Relaxed point defects in InAs (F-43m)

Each is one defect in a periodic cell, named by the atoms that it adds and removes. Nearby atoms may have rearranged, and its site needn't be the most stable one. Unless it was free, the lattice is the bulk crystal's, which may come from another functional.

V in place of one In atom (As27In26V, charge +2), relaxed in r2SCAN+rVV10:
54
Lattice="9.1237 0 -9.1237 0 9.1237 -9.1237 9.1237 9.1237 0" pbc="T T T"
As 10.468 10.491 -16.912
As 16.827 16.839 -16.829
As 13.682 13.681 -16.718
As 10.642 7.614 -13.673
As 7.614 10.627 -13.669
As 13.686 10.678 -13.684
As 10.654 13.681 -13.689
As 16.722 13.682 -13.68
As 13.685 16.72 -13.685
In 6.088 6.089 -12.158
In 9.13 9.118 -12.139
In 12.153 12.166 -12.148
As 10.636 4.582 -10.638
As 7.6 7.601 -10.646
As 13.673 7.612 -10.642
As 4.581 10.629 -10.633
As 10.643 10.643 -10.644
As 7.615 13.671 -10.633
As 13.688 13.683 -10.649
As 16.89 10.506 -10.471
As 10.55 16.841 -10.536
In 6.076 3.054 -9.075
In 3.048 6.088 -9.083
In 9.123 6.111 -9.124
In 6.109 9.12 -9.116
In 12.139 9.116 -9.13
In 9.124 12.142 -9.122
V 9.119 18.197 -9.127
As 7.609 4.582 -7.611
As 4.576 7.614 -7.604
As 10.644 7.6 -7.602
As 7.604 10.643 -7.602
As 13.664 10.626 -7.616
As 10.631 13.67 -7.614
In 6.076 0.044 -6.077
In 3.043 3.055 -6.077
In 9.078 3.057 -6.075
In 0.034 6.089 -6.075
In 6.072 6.086 -6.065
In 12.16 6.091 -6.088
In 3.043 9.113 -6.08
In 9.117 9.115 -6.105
In 6.099 12.167 -6.093
As 4.562 4.552 -4.563
As 7.606 7.611 -4.569
As 10.63 10.627 -4.579
In 3.057 6.085 -3.054
In 3.049 0.046 -3.046
In 0.044 3.052 -3.042
In 6.084 3.057 -3.043
In 9.098 6.089 -3.041
In 6.086 9.115 -3.037
In 3.05 3.058 -0.047
In 6.08 6.087 -0.033

V in place of one In atom (As27In26V, atomic moments summing to 1.8 μB), relaxed in r2SCAN+rVV10:
54
Lattice="9.1237 0 -9.1237 0 9.1237 -9.1237 9.1237 9.1237 0" pbc="T T T"
As 10.534 10.548 -16.84
As 16.783 16.792 -16.784
As 13.676 13.674 -16.732
In 9.12 6.102 -15.207
In 12.142 9.155 -15.23
As 10.649 7.613 -13.687
As 7.602 10.647 -13.682
As 13.685 10.653 -13.685
As 10.639 13.673 -13.696
As 16.731 13.676 -13.677
As 13.684 16.725 -13.686
In 6.083 6.081 -12.162
In 9.123 9.125 -12.163
In 12.163 12.169 -12.161
In 9.136 15.221 -12.159
In 9.125 3.021 -12.136
In 15.23 9.152 -12.14
As 10.647 4.568 -10.648
As 7.603 7.602 -10.644
As 13.686 7.611 -10.647
As 4.568 10.648 -10.643
As 10.642 10.643 -10.643
As 7.609 13.692 -10.64
As 13.692 13.675 -10.638
As 10.59 16.793 -10.582
As 16.832 10.555 -10.535
In 6.108 3.022 -9.118
In 12.136 3.02 -9.124
In 3.04 6.101 -9.121
In 9.123 6.084 -9.124
In 15.211 6.098 -9.118
In 6.086 9.126 -9.122
In 12.163 9.125 -9.122
In 9.127 12.168 -9.122
V 9.119 18.177 -9.127
As 7.6 4.569 -7.599
As 4.564 7.612 -7.597
As 10.641 7.602 -7.604
As 7.606 10.644 -7.604
As 13.678 10.646 -7.603
As 10.641 13.692 -7.604
In 6.091 0.012 -6.09
In 9.124 3.019 -6.112
In 3.04 3.056 -6.081
In 6.081 6.093 -6.073
In 12.163 6.08 -6.084
In 9.125 9.125 -6.081
In 6.087 12.17 -6.084
As 4.562 4.564 -4.561
As 7.603 7.61 -4.557
As 10.644 10.646 -4.564
In 3.035 0.013 -3.028
In 6.088 3.056 -3.037
In 3.047 6.093 -3.045

V in place of one In atom (As27In26V, charge -2, atomic moments summing to 3.1 μB), loosely relaxed in r2SCAN+rVV10:
54
Lattice="9.1237 0 -9.1237 0 9.1237 -9.1237 9.1237 9.1237 0" pbc="T T T"
In 12.134 12.135 -18.191
In 15.249 15.237 -18.198
As 10.569 10.553 -16.8
As 16.839 16.825 -16.837
As 13.684 13.686 -16.73
In 15.255 18.221 -15.254
In 12.144 9.171 -15.223
In 9.179 12.136 -15.234
In 15.196 12.176 -15.193
In 12.178 15.198 -15.194
In 18.203 15.239 -15.245
As 10.644 7.593 -13.702
As 7.608 10.646 -13.696
As 13.688 10.644 -13.684
As 10.645 13.685 -13.688
As 16.727 13.693 -13.684
As 13.684 16.76 -13.686
In 12.157 6.089 -12.152
In 9.129 9.118 -12.175
In 6.089 12.165 -12.157
In 12.179 12.174 -12.175
In 15.191 15.201 -12.176
In 15.232 9.167 -12.142
In 18.191 12.137 -12.139
In 9.174 15.235 -12.125
In 12.114 18.221 -12.116
As 10.645 4.531 -10.647
As 7.602 7.594 -10.643
As 13.705 7.593 -10.642
As 4.549 10.645 -10.639
As 10.646 10.644 -10.645
As 16.802 10.556 -10.573
As 7.603 13.698 -10.644
As 13.685 13.691 -10.639
As 10.53 16.825 -10.532
In 15.235 12.134 -9.179
In 12.123 15.241 -9.167
V 9.12 0.039 -9.125
In 9.123 6.054 -9.123
In 6.071 9.118 -9.117
In 12.177 9.117 -9.127
In 9.127 12.181 -9.12
As 7.599 4.531 -7.602
As 4.543 7.595 -7.601
As 10.642 7.593 -7.604
As 7.601 10.644 -7.601
As 13.696 10.646 -7.609
As 10.649 13.699 -7.598
In 6.094 6.089 -6.091
In 9.12 9.117 -6.069
In 12.163 12.164 -6.084
As 4.563 4.562 -4.561
As 10.638 10.647 -4.551
As 7.606 7.592 -4.543

V in place of one In atom (As27In26V, charge -1, atomic moments summing to 2.5 μB), loosely relaxed in r2SCAN+rVV10:
54
Lattice="9.1237 0 -9.1237 0 9.1237 -9.1237 9.1237 9.1237 0" pbc="T T T"
In 12.145 12.134 -18.217
In 15.23 15.238 -18.217
As 10.594 10.553 -16.773
As 16.825 16.819 -16.838
As 13.682 13.682 -16.731
In 12.161 9.149 -15.208
In 9.155 12.135 -15.223
In 15.201 12.172 -15.202
In 12.171 15.201 -15.201
In 18.214 15.245 -15.234
In 15.245 18.219 -15.245
As 10.645 7.599 -13.691
As 7.598 10.642 -13.692
As 13.684 10.648 -13.687
As 10.643 13.682 -13.688
As 16.731 13.683 -13.684
As 13.685 16.737 -13.686
In 12.158 6.086 -12.155
In 9.125 9.125 -12.17
In 15.21 9.15 -12.162
In 6.087 12.172 -12.159
In 12.17 12.171 -12.167
In 15.201 15.201 -12.168
In 18.218 12.13 -12.142
In 9.157 15.237 -12.14
In 12.127 18.22 -12.125
As 10.642 4.539 -10.644
As 7.605 7.599 -10.642
As 13.691 7.6 -10.647
As 16.78 10.539 -10.592
As 4.555 10.642 -10.647
As 10.641 10.645 -10.641
As 7.602 13.7 -10.646
As 13.687 13.683 -10.635
As 10.537 16.817 -10.544
In 15.232 12.129 -9.15
V 9.129 0.056 -9.121
In 9.125 6.069 -9.122
In 6.078 9.126 -9.121
In 12.172 9.124 -9.124
In 9.125 12.183 -9.121
In 12.137 15.245 -9.15
As 7.604 4.54 -7.603
As 4.558 7.6 -7.6
As 10.642 7.6 -7.604
As 7.605 10.645 -7.604
As 13.69 10.643 -7.598
As 10.646 13.7 -7.599
In 3.043 3.051 -6.08
In 6.093 6.086 -6.086
In 9.123 9.125 -6.073
As 4.564 4.567 -4.559
As 7.602 7.599 -4.554
As 10.65 10.643 -4.556

V in place of one In atom (As27In26V, charge +1, atomic moments summing to 1.2 μB), relaxed in r2SCAN+rVV10:
54
Lattice="9.1237 0 -9.1237 0 9.1237 -9.1237 9.1237 9.1237 0" pbc="T T T"
As 10.539 10.537 -16.838
As 16.784 16.792 -16.787
As 13.677 13.67 -16.733
In 9.123 6.102 -15.214
In 12.14 9.15 -15.229
In 15.207 12.172 -15.206
In 12.168 15.21 -15.203
As 10.645 7.605 -13.684
As 7.604 10.642 -13.687
As 13.683 10.642 -13.687
As 10.641 13.672 -13.69
As 16.732 13.673 -13.681
As 13.686 16.73 -13.685
In 6.081 6.083 -12.166
In 12.17 6.095 -12.165
In 9.122 9.134 -12.164
In 12.166 12.173 -12.16
In 9.126 3.031 -12.141
In 15.227 9.152 -12.143
As 10.641 4.57 -10.643
As 7.598 7.6 -10.648
As 13.687 7.606 -10.643
As 4.562 10.645 -10.645
As 10.644 10.638 -10.643
As 7.606 13.683 -10.642
As 13.693 13.672 -10.635
As 10.594 16.793 -10.578
As 16.823 10.548 -10.542
In 6.108 3.03 -9.116
In 12.137 3.03 -9.126
In 3.037 6.099 -9.12
In 9.123 6.099 -9.123
In 15.215 6.1 -9.119
In 6.082 9.136 -9.126
In 12.166 9.135 -9.119
In 9.125 12.172 -9.122
V 9.115 18.189 -9.131
As 7.607 4.569 -7.602
As 4.563 7.607 -7.601
As 10.647 7.598 -7.6
As 7.603 10.639 -7.603
As 13.685 10.643 -7.6
As 10.642 13.682 -7.603
In 6.094 0.004 -6.093
In 9.126 3.03 -6.105
In 3.039 3.055 -6.079
In 6.082 6.095 -6.076
In 9.126 9.134 -6.081
As 4.562 4.563 -4.561
As 7.604 7.604 -4.558
As 10.643 10.641 -4.56
In 3.032 0.005 -3.028
In 6.087 3.057 -3.041
In 9.132 6.105 -3.027
